Relaxed surfaces of ZnMg4Ti15N20 (P4/m)

Miller indices refer to the conventional cell with roughly a = 9.5 Å, c = 4.2 Å. A slab's termination, or an adsorbate's site, needn't be the most stable one. Unless it was free, the lattice is the bulk crystal's, which may come from another functional.

A (001) slab (12 Mg, 60 N, 45 Ti and 3 Zn atoms), relaxed in r2SCAN with the first 40 atoms held:
120
Lattice="9.4674 0 0 0 9.4674 0 0 0 25.2917" pbc="T T F"
Zn 0 0 11.587
N 4.734 0 11.587
Ti 2.841 0.945 11.587
N 7.553 0.958 11.587
N 0.958 1.914 11.587
Mg 5.673 1.897 11.587
N 3.787 2.842 11.587
Ti 8.522 2.841 11.587
Mg 1.897 3.795 11.587
N 6.626 3.787 11.587
N 0 4.734 11.587
Ti 4.734 4.734 11.587
N 2.842 5.681 11.587
Mg 7.57 5.673 11.587
Ti 0.945 6.627 11.587
N 5.681 6.626 11.587
Mg 3.795 7.57 11.587
N 8.51 7.553 11.587
N 1.914 8.51 11.587
Ti 6.627 8.522 11.587
N 0 0 13.705
Ti 4.734 0 13.705
N 2.836 0.945 13.705
Ti 7.57 0.946 13.705
Ti 0.946 1.897 13.705
N 5.679 1.895 13.705
Ti 3.786 2.838 13.705
N 8.522 2.836 13.705
N 1.895 3.789 13.705
Ti 6.629 3.786 13.705
Ti 0 4.734 13.705
N 4.734 4.734 13.705
Ti 2.838 5.681 13.705
N 7.573 5.679 13.705
N 0.945 6.631 13.705
Ti 5.681 6.629 13.705
N 3.789 7.573 13.705
Ti 8.522 7.57 13.705
Ti 1.897 8.522 13.705
N 6.631 8.522 13.705
Zn 0 0 7.23
Mg 5.674 1.895 7.248
Mg 1.895 3.794 7.248
Mg 7.573 5.674 7.248
Mg 3.794 7.573 7.248
N 4.734 0 7.356
N 7.569 0.949 7.355
N 0.949 1.899 7.355
N 3.784 2.841 7.356
N 6.627 3.784 7.356
N 0 4.734 7.356
N 2.841 5.684 7.356
N 5.684 6.627 7.356
N 8.518 7.569 7.355
N 1.899 8.518 7.355
Ti 2.832 0.944 7.468
Ti 8.523 2.832 7.468
Ti 4.734 4.734 7.47
Ti 0.944 6.636 7.468
Ti 6.636 8.523 7.468
Ti 4.734 0 9.43
N 2.837 0.946 9.45
Ti 7.576 0.944 9.437
Ti 0.944 1.891 9.437
Ti 3.785 2.839 9.431
N 8.522 2.837 9.45
Ti 6.629 3.785 9.431
Ti 0 4.734 9.43
N 4.734 4.734 9.449
Ti 2.839 5.682 9.431
N 0.946 6.631 9.45
Ti 5.682 6.629 9.431
Ti 8.523 7.576 9.437
Ti 1.891 8.523 9.437
N 6.631 8.522 9.45
N 0 0 9.481
N 5.679 1.893 9.469
N 1.893 3.788 9.469
N 7.574 5.679 9.469
N 3.788 7.574 9.469
Zn 0 0 15.832
N 4.734 0 15.85
Ti 2.844 0.947 15.833
Mg 5.674 1.897 15.81
Ti 8.52 2.844 15.833
Mg 1.897 3.794 15.81
N 0 4.734 15.85
Ti 4.734 4.734 15.835
Mg 7.57 5.674 15.81
Ti 0.947 6.624 15.833
Mg 3.794 7.57 15.81
Ti 6.624 8.52 15.833
N 7.556 0.956 15.85
N 0.956 1.912 15.85
N 3.787 2.841 15.851
N 6.626 3.787 15.851
N 2.841 5.681 15.851
N 5.681 6.626 15.851
N 8.511 7.556 15.85
N 1.912 8.511 15.85
Ti 4.734 0 17.821
Ti 7.573 0.946 17.817
Ti 0.946 1.894 17.817
Ti 3.786 2.84 17.823
Ti 6.628 3.786 17.823
Ti 0 4.734 17.821
Ti 2.84 5.681 17.823
Ti 5.681 6.628 17.823
Ti 8.521 7.573 17.817
Ti 1.894 8.521 17.817
N 2.839 0.947 17.998
N 5.682 1.893 18.005
N 8.521 2.839 17.998
N 1.893 3.785 18.005
N 4.734 4.734 18.004
N 7.574 5.682 18.005
N 0.947 6.628 17.998
N 3.785 7.574 18.005
N 6.628 8.521 17.998
N 0 0 18.061

A (120) slab (12 Mg, 60 N, 45 Ti and 3 Zn atoms), relaxed in r2SCAN with the first 40 atoms held:
120
Lattice="4.2367 0 0 0 21.1697 0 0 0 25.3171" pbc="T T F"
Mg 0 0.009 11.592
N 2.118 0.002 11.592
N 0 2.118 11.591
Ti 2.118 2.117 11.595
Mg 0 4.234 11.584
N 2.118 4.234 11.591
N 0 6.351 11.593
Ti 2.118 6.351 11.593
Mg 0 8.468 11.601
N 2.118 8.468 11.595
N 0 10.584 11.594
Ti 2.118 10.585 11.59
Mg 0 12.693 11.593
N 2.118 12.7 11.593
N 0 14.795 11.593
Ti 2.118 14.816 11.59
Zn 0 16.936 11.593
N 2.118 16.936 11.593
N 0 19.076 11.592
Ti 2.118 19.055 11.595
N 0 0 13.71
Ti 2.118 0 13.71
Ti 0 2.116 13.711
N 2.118 2.12 13.713
N 0 4.234 13.686
Ti 2.118 4.236 13.707
Ti 0 6.35 13.708
N 2.118 6.348 13.713
N 0 8.469 13.71
Ti 2.118 8.466 13.709
Ti 0 10.585 13.71
N 2.118 10.585 13.71
N 0 12.701 13.709
Ti 2.118 12.704 13.71
Ti 0 14.82 13.711
N 2.118 14.822 13.706
N 0 16.936 13.733
Ti 2.118 16.933 13.712
N 2.118 19.05 13.706
Ti 0 19.054 13.708
Zn 0 8.468 7.24
Mg 0 16.935 7.249
Mg 0 0.001 7.26
Mg 0 4.234 7.255
Mg 0 12.701 7.254
N 2.118 0.003 7.36
N 0 2.118 7.366
N 2.118 4.241 7.359
N 0 6.353 7.364
N 2.118 8.467 7.359
N 0 10.583 7.364
N 2.118 12.694 7.358
N 0 14.816 7.365
N 2.118 16.934 7.359
N 0 19.054 7.366
Ti 2.118 2.115 7.477
Ti 2.118 6.364 7.471
Ti 2.118 10.574 7.471
Ti 2.118 14.817 7.478
Ti 2.118 19.055 7.478
Ti 2.118 -0.001 9.441
Ti 0 2.118 9.437
Ti 2.118 4.24 9.436
Ti 0 6.359 9.439
Ti 2.118 8.468 9.448
Ti 0 10.578 9.439
Ti 2.118 12.696 9.437
Ti 0 14.816 9.437
Ti 2.118 16.937 9.437
Ti 0 19.053 9.438
N 0 0.002 9.478
N 2.118 2.119 9.454
N 0 4.238 9.473
N 2.118 6.355 9.451
N 0 8.468 9.504
N 2.118 10.58 9.452
N 0 12.697 9.475
N 2.118 14.819 9.456
N 0 16.935 9.458
N 2.118 19.051 9.458
Ti 2.118 2.108 15.84
Zn 0 4.234 15.823
Ti 2.118 6.36 15.84
Mg 0 8.477 15.815
Ti 2.118 10.584 15.844
Mg 0 12.701 15.814
Ti 2.118 14.818 15.841
Mg 0 16.936 15.826
Ti 2.118 19.054 15.843
Mg 0 21.16 15.815
N 2.118 -0.002 15.855
N 0 2.096 15.854
N 2.118 4.234 15.854
N 0 6.372 15.854
N 2.118 8.47 15.855
N 0 10.586 15.856
N 2.118 12.701 15.855
N 0 14.818 15.856
N 2.118 16.936 15.859
N 0 19.052 15.858
Ti 2.118 0.001 17.825
Ti 0 2.118 17.826
Ti 2.118 4.234 17.819
Ti 0 6.351 17.827
Ti 2.118 8.467 17.826
Ti 0 10.585 17.831
Ti 2.118 12.702 17.824
Ti 0 14.816 17.83
Ti 2.118 16.934 17.827
Ti 0 19.054 17.832
N 0 0.001 18.011
N 2.118 2.119 17.995
N 2.118 6.349 17.995
N 0 8.467 18.011
N 2.118 10.586 18.006
N 0 12.701 18.009
N 2.118 14.818 18.005
N 0 16.936 18.012
N 2.118 19.051 18.007
N 0 4.234 18.072

A (130) slab (16 Mg, 80 N, 60 Ti and 4 Zn atoms), relaxed in r2SCAN with the first 64 atoms held:
160
Lattice="4.2367 0 0 0 29.9385 0 0 0 27.5706" pbc="T T F"
Mg 0 0.6 11.55
N 2.118 0.599 11.543
Ti 0 15.567 11.543
N 2.118 15.572 11.544
N 0 13.472 11.841
Ti 2.118 13.472 11.841
N 0 28.442 11.841
Ti 2.118 28.442 11.841
Ti 0 11.378 12.139
N 2.118 11.373 12.137
Mg 0 26.345 12.132
N 2.118 26.345 12.138
Ti 2.118 9.279 12.443
N 0 24.251 12.438
Ti 2.118 24.25 12.442
N 0 9.285 12.463
Ti 0 7.187 12.74
N 2.118 7.188 12.735
Mg 0 22.163 12.738
N 2.118 22.156 12.738
N 0 5.088 13.038
Ti 2.118 5.092 13.038
N 0 20.082 13.035
Ti 2.118 20.062 13.04
Ti 0 2.994 13.338
N 2.118 2.994 13.338
Zn 0 17.963 13.338
N 2.118 17.963 13.338
N 0 0.899 13.638
Ti 2.118 0.896 13.637
N 0 15.844 13.641
Ti 2.118 15.864 13.635
Mg 0 13.763 13.938
N 2.118 13.77 13.937
Ti 0 28.74 13.936
N 2.118 28.738 13.94
N 0 11.675 14.237
Ti 2.118 11.676 14.234
N 0 26.642 14.213
Ti 2.118 26.647 14.233
Mg 0 9.582 14.544
N 2.118 9.581 14.537
Ti 0 24.549 14.537
N 2.118 24.553 14.538
N 0 7.485 14.835
Ti 2.118 7.485 14.835
N 0 22.454 14.835
Ti 2.118 22.454 14.835
Mg 0 5.388 15.125
N 2.118 5.388 15.132
Ti 0 20.359 15.133
N 2.118 20.355 15.131
N 0 3.294 15.432
Ti 2.118 3.293 15.436
Ti 2.118 18.261 15.436
N 0 18.266 15.457
Mg 0 1.206 15.731
N 2.118 1.199 15.732
Ti 0 16.168 15.734
N 2.118 16.17 15.729
N 0 14.07 16.032
Ti 2.118 14.073 16.032
Ti 2.118 29.043 16.034
N 0 29.064 16.029
Zn 0 29.673 7.279
N 2.118 29.74 7.331
N 0 27.711 7.676
Ti 2.118 27.699 7.786
Mg 0 25.641 7.851
N 2.118 25.676 7.949
N 0 23.605 8.264
Ti 2.118 23.621 8.382
N 2.118 6.431 8.521
Mg 0 21.512 8.462
N 2.118 21.519 8.562
Ti 0 6.324 8.669
N 0 4.43 8.834
N 0 19.443 8.86
Ti 2.118 4.444 9.045
Mg 0 17.342 9.044
Ti 2.118 19.467 8.972
Ti 2.118 0.372 9.155
N 2.118 2.391 9.153
N 2.118 17.351 9.152
Ti 0 2.414 9.314
N 0 0.349 9.366
N 0 15.27 9.458
Ti 2.118 15.321 9.576
Mg 0 13.194 9.653
N 2.118 13.153 9.749
Ti 0 28.051 9.728
N 2.118 28.128 9.71
N 0 11.115 10.038
Ti 2.118 11.212 10.15
N 0 26.024 10.056
Ti 2.118 25.988 10.051
Zn 0 9.123 10.296
Ti 0 23.926 10.321
N 2.118 23.913 10.34
N 2.118 9.01 10.356
N 0 6.885 10.532
Ti 2.118 7.088 10.497
Ti 2.118 21.842 10.619
N 0 21.84 10.653
N 2.118 4.758 10.931
Ti 0 19.733 10.914
N 2.118 19.749 10.932
Mg 0 4.791 10.999
Ti 2.118 17.65 11.218
N 0 17.656 11.233
Ti 2.118 2.615 11.293
N 0 2.686 11.259
Ti 0 11.955 16.343
N 2.118 11.967 16.341
Zn 0 26.951 16.319
N 2.118 26.957 16.348
N 0 9.855 16.627
Ti 2.118 9.858 16.587
Ti 2.118 24.863 16.642
N 0 24.85 16.652
Mg 0 22.77 16.91
N 2.118 22.784 16.945
N 2.118 7.729 17.032
Ti 2.118 5.555 17.099
Ti 0 7.715 17.098
N 0 20.697 17.24
Ti 2.118 20.703 17.218
N 0 5.6 17.269
Ti 0 3.558 17.398
Mg 0 18.6 17.506
N 2.118 18.614 17.537
N 2.118 3.566 17.579
Ti 2.118 1.465 17.695
N 0 16.507 17.832
Ti 2.118 16.47 17.816
N 0 1.481 17.887
Ti 0 29.318 17.995
N 2.118 14.384 18.249
N 2.118 29.349 18.165
Ti 2.118 12.219 18.299
Mg 0 14.308 18.292
Ti 2.118 27.231 18.3
N 0 12.237 18.391
N 0 27.281 18.549
Ti 0 25.162 18.602
N 2.118 10.198 18.727
Mg 0 10.227 18.786
N 2.118 25.184 18.777
Ti 2.118 8.327 18.933
Ti 2.118 23.089 18.897
N 0 8.136 19.07
N 0 23.103 19.083
Ti 0 20.993 19.195
N 2.118 21.031 19.363
Ti 2.118 18.942 19.47
N 0 18.992 19.673
Ti 0 16.884 19.773
N 2.118 16.918 19.933
Ti 2.118 15.03 20.17
N 0 15.004 20.406
